Relaxed crystal structures

Rb2ZrBr2Cl4 (I4/m), relaxed in r2SCAN+rVV10:
{"group": "I4/m", "cell": {"a": 7.179, "c": 10.495}, "sites": [["Rb", "4d", 0, 0.5, 0.25], ["Zr", "2a", 0, 0, 0], ["Br", "4e", 0, 0, 0.2517], ["Cl", "8h", 0.2105, 0.2711, 0]]}

RbZrCl5 (C2/m), relaxed in r2SCAN+rVV10:
{"group": "C2/m", "cell": {"a": 11.322, "b": 5.118, "c": 7.192, "beta": 111.35}, "sites": [["Rb", "2d", 0, 0.5, 0.5], ["Zr", "2a", 0, 0, 0], ["Cl", "2b", 0, 0.5, 0], ["Cl", "4i", 0.1486, 0, 0.8277], ["Cl", "4i", 0.17, 0, 0.3261]]}

ZrBr4 (Cmmm), relaxed in r2SCAN+rVV10:
{"group": "Cmmm", "cell": {"a": 9.118, "b": 8.827, "c": 3.904}, "sites": [["Zr", "2a", 0, 0, 0], ["Br", "4h", 0.2046, 0, 0.5], ["Br", "4i", 0, 0.2869, 0]]}

ZrBr4 (P21/c), relaxed in r2SCAN+rVV10:
{"group": "P2_1/c", "cell": {"a": 7.645, "b": 6.603, "c": 7.174, "beta": 121.21}, "sites": [["Zr", "2a", 0, 0, 0], ["Br", "4e", 0.856, 0.1696, 0.2359], ["Br", "4e", 0.3468, 0.1594, 0.2306]]}

ZrBr2Cl2 (Cmmm), relaxed in r2SCAN+rVV10:
{"group": "Cmmm", "cell": {"a": 8.9, "b": 8.356, "c": 3.878}, "sites": [["Zr", "2a", 0, 0, 0], ["Br", "4h", 0.2105, 0, 0.5], ["Cl", "4i", 0, 0.2848, 0]]}
